Relaxed structures: P-6m2 ZrTe(10-11) on Pm-3m PdCu3(110)

2 cells of ZrTe(10-11) on 2 of PdCu3(110), with [1-210] along [001]; the film is strained by +2.1% and −3.2% in the plane and +0.8% along its normal. The learned potential PET-MAD placed the film on the substrate, for up to three pairs of terminations. DFT then relaxed up to 6 Å on each side of the interface, with the rest of the substrate held and the rest of the film rigid, and the same atoms of each slab alone.

The interface (30 Cu, 10 Pd, 10 Te and 10 Zr atoms), relaxed in r2SCAN+rVV10:
60
Lattice="3.6652 0 0 0 10.3669 0 0 0 38.4" pbc="T T F"
Cu 1.831 1.351 7.276
Cu 1.831 3.83 7.276
Cu 1.831 6.534 7.276
Cu 1.831 9.013 7.276
Pd 3.664 -0.001 8.379
Cu 3.664 2.591 8.396
Pd 3.664 5.183 8.379
Cu 3.664 7.775 8.396
Cu 1.833 1.292 9.735
Cu 1.832 3.892 9.736
Cu 1.833 6.476 9.735
Cu 1.832 9.075 9.736
Cu 0 0 10.995
Pd 0.001 2.591 11.006
Cu 0 5.183 10.995
Pd 0.001 7.775 11.006
Cu 1.833 1.296 12.276
Cu 1.833 3.888 12.276
Cu 1.833 6.479 12.276
Cu 1.833 9.071 12.276
Pd 0 0 13.572
Cu 0 2.592 13.572
Pd 0 5.183 13.572
Cu 0 7.775 13.572
Cu 1.842 1.289 14.85
Cu 1.837 9.057 14.846
Cu 1.841 3.877 14.854
Cu 1.839 6.46 14.851
Pd 0.011 7.752 16.127
Cu 0.016 10.357 16.139
Pd 0.018 2.581 16.151
Cu 0.014 5.172 16.173
Cu 1.846 3.881 17.407
Cu 1.865 9.053 17.39
Cu 1.859 1.293 17.451
Cu 1.839 6.47 17.474
Pd 0.057 0.004 18.726
Cu 0.028 2.572 18.707
Cu 0.016 7.764 18.662
Pd 0.021 5.188 18.807
Zr 1.857 6.56 20.444
Zr 1.964 0.997 20.496
Te 2.374 3.766 20.853
Te 0.183 8.968 21.009
Zr 0.433 3.208 23.083
Zr 2.079 8.462 23.147
Te 0.336 6.148 23.326
Te 2.211 0.981 23.45
Zr 0.359 0.238 25.594
Zr 2.192 5.421 25.594
Te 0.361 3.174 25.994
Te 2.193 8.358 25.994
Zr 2.192 2.437 28.186
Zr 0.36 7.621 28.186
Te 0.361 0.171 28.484
Te 2.194 5.355 28.484
Zr 0.361 4.37 30.448
Zr 2.193 9.553 30.448
Te 2.192 2.245 31.167
Te 0.36 7.429 31.167

The strained slab of P-6m2 ZrTe(10-11) alone (10 Te and 10 Zr atoms), relaxed in r2SCAN+rVV10:
20
Lattice="3.6652 0 0 0 10.3669 0 0 0 24" pbc="T T F"
Te 2.332 4.272 6.706
Te 0.499 9.456 6.706
Zr 2.332 1.384 6.931
Zr 0.5 6.567 6.931
Zr 0.499 3.194 8.979
Zr 2.332 8.377 8.978
Te 2.332 0.91 9.635
Te 0.499 6.093 9.635
Zr 0.499 0.168 11.688
Zr 2.332 5.351 11.688
Te 0.501 3.104 12.089
Te 2.333 8.288 12.089
Zr 2.333 2.368 14.28
Zr 0.5 7.551 14.28
Te 0.502 0.102 14.578
Te 2.334 5.285 14.578
Zr 0.501 4.3 16.543
Zr 2.333 9.483 16.543
Te 2.332 2.176 17.262
Te 0.5 7.359 17.262

The interface (30 Cu, 10 Pd, 10 Te and 10 Zr atoms), relaxed in r2SCAN+rVV10:
60
Lattice="3.6652 0 0 0 10.3669 0 0 0 38.4" pbc="T T F"
Pd 3.665 2.589 7.262
Cu 0 5.181 7.335
Pd 3.665 7.773 7.262
Cu 0 10.364 7.335
Cu 1.832 1.3 8.508
Cu 1.833 3.884 8.506
Cu 1.832 6.484 8.508
Cu 1.833 9.067 8.506
Pd 0 0 9.829
Cu 3.663 2.591 9.809
Pd 0 5.183 9.829
Cu 3.663 7.775 9.809
Cu 1.832 1.299 11.104
Cu 1.832 3.886 11.105
Cu 1.832 6.482 11.104
Cu 1.832 9.07 11.105
Cu 0 0 12.375
Pd 0 2.592 12.375
Cu 0 5.183 12.375
Pd 0 7.775 12.375
Cu 1.833 1.296 13.671
Cu 1.833 3.888 13.671
Cu 1.833 6.479 13.671
Cu 1.833 9.071 13.671
Pd 3.664 0.004 14.958
Cu 0 2.591 14.951
Pd 0.002 5.188 14.958
Cu 0.001 7.775 14.951
Cu 1.83 1.291 16.231
Cu 1.825 3.886 16.209
Cu 1.836 6.474 16.231
Cu 1.842 9.07 16.21
Pd 3.638 2.59 17.531
Pd 0.029 7.773 17.531
Cu 0.078 0.011 17.575
Cu 3.59 5.195 17.575
Cu 1.713 3.966 18.689
Cu 1.955 9.149 18.689
Cu 1.914 1.231 18.769
Cu 1.754 6.415 18.769
Zr 3.221 4.99 20.574
Zr 0.449 10.175 20.574
Te 1.143 2.625 20.978
Te 2.532 7.807 20.977
Zr 2.878 1.999 23.134
Zr 0.798 7.182 23.133
Te 2.736 4.907 23.501
Te 0.941 10.09 23.501
Zr 0.922 4.175 25.646
Zr 2.754 9.358 25.646
Te 2.756 1.928 26.047
Te 0.923 7.111 26.047
Zr 0.923 1.191 28.238
Zr 2.755 6.374 28.238
Te 0.924 4.108 28.536
Te 2.757 9.292 28.536
Zr 2.756 3.123 30.501
Zr 0.923 8.306 30.501
Te 0.922 0.999 31.22
Te 2.755 6.182 31.22
